Relaxed structures from a DFT study of MoCl adsorbed on Si-terminated Mo3Si(110)

They can include metastable forms and reference structures, such as a clean host or a free molecule. Learned potentials proposed many of the starting structures, and made any amorphous part.

A slab (ClMo49Si24), relaxed in rev-vdW-DF2 with the first 32 atoms held:
74
Lattice="11.9807 0 0 -3.9936 11.2955 0 0 0 22.5" pbc="T T F"
Si 5.99 0 6
Si 9.984 1.412 6
Si 1.997 2.824 6
Si 5.99 4.236 6
Si -1.997 5.648 6
Si 1.997 7.06 6
Si 5.99 8.472 6
Si -1.997 9.884 6
Mo 0.499 0.706 6.865
Mo 3.494 0.706 6.865
Mo -0.499 3.53 6.865
Mo 8.486 3.53 6.865
Mo 4.493 6.354 6.865
Mo 7.488 6.354 6.865
Mo 0.499 9.178 6.865
Mo 3.494 9.178 6.865
Mo 7.987 0.706 7.729
Mo 5.99 2.118 7.729
Mo 3.994 3.53 7.729
Mo 1.997 4.942 7.729
Mo 0 6.354 7.729
Mo -1.997 7.766 7.729
Mo 7.987 9.178 7.729
Mo 5.99 10.589 7.729
Mo 1.498 2.118 8.594
Mo 10.483 2.118 8.594
Mo 6.489 4.942 8.594
Mo 9.485 4.942 8.594
Mo 2.496 7.766 8.594
Mo 5.491 7.766 8.594
Mo -1.498 10.589 8.594
Mo 1.498 10.589 8.594
Si 11.971 0.012 9.443
Si 3.993 1.411 9.443
Si 7.993 2.822 9.423
Si -0.021 4.223 9.44
Si 3.99 5.652 9.422
Si 7.973 7.04 9.44
Si 0.014 8.466 9.443
Si 3.989 9.86 9.44
Mo 9.42 0.609 10.314
Mo 6.56 0.776 10.322
Mo 2.539 3.619 10.323
Mo 1.427 6.26 10.314
Mo -2.517 9.148 10.252
Mo 5.434 3.449 10.355
Mo -1.482 6.433 10.372
Mo 6.559 9.219 10.372
Mo 7.972 4.888 11.119
Mo 5.943 6.322 11.118
Mo 2.007 0.729 11.158
Mo 0 2.114 11.162
Mo 9.97 3.503 11.161
Mo 3.972 7.744 11.161
Mo 1.993 9.177 11.161
Mo 0.018 10.607 11.158
Mo 8.43 7.686 12.032
Mo 4.447 2.053 12.115
Mo 7.54 2.165 12.1
Mo 0.404 4.889 12.112
Mo 3.522 5.007 12.1
Mo -0.468 7.851 12.082
Mo 4.475 10.482 12.112
Mo 7.559 10.647 12.082
Si 6.057 0.056 12.696
Si 9.941 1.318 12.689
Si 2.028 2.905 12.696
Si 1.923 6.988 12.689
Si -2.034 9.83 12.679
Si 5.973 4.21 12.758
Si 9.91 5.675 12.784
Si 6.041 8.41 12.785
Mo 7.356 6.165 13.61
Cl 7.4 6.217 15.895

A slab (ClMo49Si24), relaxed in rev-vdW-DF2 with the first 32 atoms held:
74
Lattice="11.9807 0 0 -3.9936 11.2955 0 0 0 22.5" pbc="T T F"
Si 5.99 0 6
Si 9.984 1.412 6
Si 1.997 2.824 6
Si 5.99 4.236 6
Si -1.997 5.648 6
Si 1.997 7.06 6
Si 5.99 8.472 6
Si -1.997 9.884 6
Mo 0.499 0.706 6.865
Mo 3.494 0.706 6.865
Mo -0.499 3.53 6.865
Mo 8.486 3.53 6.865
Mo 4.493 6.354 6.865
Mo 7.488 6.354 6.865
Mo 0.499 9.178 6.865
Mo 3.494 9.178 6.865
Mo 7.987 0.706 7.729
Mo 5.99 2.118 7.729
Mo 3.994 3.53 7.729
Mo 1.997 4.942 7.729
Mo 0 6.354 7.729
Mo -1.997 7.766 7.729
Mo 7.987 9.178 7.729
Mo 5.99 10.589 7.729
Mo 1.498 2.118 8.594
Mo 10.483 2.118 8.594
Mo 6.489 4.942 8.594
Mo 9.485 4.942 8.594
Mo 2.496 7.766 8.594
Mo 5.491 7.766 8.594
Mo -1.498 10.589 8.594
Mo 1.498 10.589 8.594
Si 0.005 0.024 9.44
Si 3.979 1.417 9.443
Si 8.001 2.844 9.44
Si 0.003 4.231 9.423
Si 4.015 5.66 9.44
Si 7.981 7.061 9.423
Si 0 8.472 9.443
Si 4.003 9.872 9.443
Mo 6.51 0.735 10.252
Mo 2.566 3.623 10.314
Mo 1.455 6.264 10.322
Mo -2.566 9.107 10.322
Mo 6.554 9.275 10.314
Mo 9.415 0.665 10.372
Mo 5.475 3.45 10.372
Mo -1.441 6.434 10.355
Mo 10.03 3.562 11.118
Mo 8.002 4.996 11.119
Mo 2.001 0.707 11.162
Mo 0.021 2.14 11.161
Mo 6.004 6.381 11.161
Mo 3.993 7.77 11.161
Mo 1.986 9.155 11.158
Mo -0.018 10.572 11.158
Mo 7.545 2.199 12.031
Mo 4.462 2.032 12.082
Mo 0.472 4.877 12.101
Mo 3.59 4.995 12.112
Mo 8.434 7.718 12.101
Mo -0.453 7.83 12.115
Mo 4.423 10.532 12.082
Mo 7.506 10.697 12.112
Si 6.028 0.053 12.678
Si 2.071 2.896 12.689
Si 1.966 6.979 12.696
Si 6.034 8.566 12.689
Si -2.063 9.828 12.696
Si 9.933 1.473 12.785
Si 6.065 4.209 12.785
Si -1.979 5.673 12.759
Mo 8.617 3.718 13.611
Cl 8.557 3.666 15.895

A slab (ClMo49Si24), relaxed in rev-vdW-DF2 with the first 32 atoms held:
74
Lattice="11.9807 0 0 -3.9936 11.2955 0 0 0 22.5" pbc="T T F"
Si 5.99 0 6
Si 9.984 1.412 6
Si 1.997 2.824 6
Si 5.99 4.236 6
Si -1.997 5.648 6
Si 1.997 7.06 6
Si 5.99 8.472 6
Si -1.997 9.884 6
Mo 0.499 0.706 6.865
Mo 3.494 0.706 6.865
Mo -0.499 3.53 6.865
Mo 8.486 3.53 6.865
Mo 4.493 6.354 6.865
Mo 7.488 6.354 6.865
Mo 0.499 9.178 6.865
Mo 3.494 9.178 6.865
Mo 7.987 0.706 7.729
Mo 5.99 2.118 7.729
Mo 3.994 3.53 7.729
Mo 1.997 4.942 7.729
Mo 0 6.354 7.729
Mo -1.997 7.766 7.729
Mo 7.987 9.178 7.729
Mo 5.99 10.589 7.729
Mo 1.498 2.118 8.594
Mo 10.483 2.118 8.594
Mo 6.489 4.942 8.594
Mo 9.485 4.942 8.594
Mo 2.496 7.766 8.594
Mo 5.491 7.766 8.594
Mo -1.498 10.589 8.594
Mo 1.498 10.589 8.594
Si 0.02 0.006 9.442
Si 3.981 1.411 9.422
Si 7.989 2.828 9.441
Si -0.011 4.224 9.433
Si 3.997 5.661 9.44
Si 7.984 7.055 9.439
Si 3.968 9.869 9.445
Si 0.008 8.465 9.452
Mo 9.424 0.62 10.309
Mo 6.526 0.778 10.349
Mo 5.427 3.445 10.318
Mo 2.557 3.62 10.319
Mo 1.406 6.289 10.323
Mo -1.438 6.43 10.311
Mo 6.545 9.257 10.304
Mo -2.509 9.083 10.359
Mo -0.013 10.587 11.082
Mo 2.005 0.74 11.158
Mo -0.006 2.12 11.153
Mo 9.983 3.531 11.155
Mo 7.982 4.936 11.157
Mo 5.986 6.344 11.156
Mo 3.998 7.772 11.156
Mo 1.985 9.167 11.2
Mo 4.433 2.043 12.115
Mo 7.562 2.218 12.089
Mo 0.438 4.864 12.093
Mo 3.545 4.986 12.116
Mo 8.429 7.673 12.072
Mo 4.455 10.529 12.096
Mo 7.511 10.655 12.086
Mo -0.373 7.906 12.291
Si 9.936 1.35 12.687
Si 2.037 2.888 12.697
Si 5.944 4.16 12.694
Si -1.945 5.728 12.692
Si 2.007 6.933 12.678
Si 6.037 8.534 12.683
Si 6.097 0.11 12.778
Si -2.139 9.907 12.775
Mo 0.165 10.095 13.588
Cl -0.202 8.112 14.876

A slab (ClMo49Si24), relaxed in rev-vdW-DF2 with the first 32 atoms held:
74
Lattice="11.9807 0 0 -3.9936 11.2955 0 0 0 22.5" pbc="T T F"
Si 5.99 0 6
Si 9.984 1.412 6
Si 1.997 2.824 6
Si 5.99 4.236 6
Si -1.997 5.648 6
Si 1.997 7.06 6
Si 5.99 8.472 6
Si -1.997 9.884 6
Mo 0.499 0.706 6.865
Mo 3.494 0.706 6.865
Mo -0.499 3.53 6.865
Mo 8.486 3.53 6.865
Mo 4.493 6.354 6.865
Mo 7.488 6.354 6.865
Mo 0.499 9.178 6.865
Mo 3.494 9.178 6.865
Mo 7.987 0.706 7.729
Mo 5.99 2.118 7.729
Mo 3.994 3.53 7.729
Mo 1.997 4.942 7.729
Mo 0 6.354 7.729
Mo -1.997 7.766 7.729
Mo 7.987 9.178 7.729
Mo 5.99 10.589 7.729
Mo 1.498 2.118 8.594
Mo 10.483 2.118 8.594
Mo 6.489 4.942 8.594
Mo 9.485 4.942 8.594
Mo 2.496 7.766 8.594
Mo 5.491 7.766 8.594
Mo -1.498 10.589 8.594
Mo 1.498 10.589 8.594
Si 0.021 0.013 9.44
Si 3.988 1.413 9.423
Si 7.987 2.824 9.443
Si 0.01 4.224 9.443
Si 3.998 5.672 9.44
Si 7.973 7.065 9.443
Si 0.014 8.492 9.44
Si 3.997 9.879 9.423
Mo 9.442 0.616 10.322
Mo 5.421 3.46 10.322
Mo 2.561 3.627 10.314
Mo -1.477 6.383 10.252
Mo 6.559 9.271 10.314
Mo 6.546 0.786 10.355
Mo 1.428 6.312 10.372
Mo -2.512 9.098 10.372
Mo 2.043 9.21 11.119
Mo 0.015 10.644 11.118
Mo 2.01 0.733 11.161
Mo -0.001 2.122 11.161
Mo 9.973 3.507 11.158
Mo 7.969 4.925 11.158
Mo 5.994 6.355 11.161
Mo 4.015 7.788 11.161
Mo -0.443 7.846 12.031
Mo 4.44 2.071 12.101
Mo 7.534 2.183 12.115
Mo 0.429 4.884 12.082
Mo 3.512 5.049 12.112
Mo 8.455 7.68 12.082
Mo 4.465 10.524 12.101
Mo 7.583 10.643 12.112
Si 9.953 1.331 12.696
Si 2.04 2.918 12.689
Si 5.924 4.18 12.696
Si -1.959 5.701 12.679
Si 6.064 8.544 12.689
Si 6.009 0.026 12.758
Si 1.946 7.121 12.785
Si -1.921 9.856 12.785
Mo 0.633 9.366 13.61
Cl 0.607 9.315 15.896
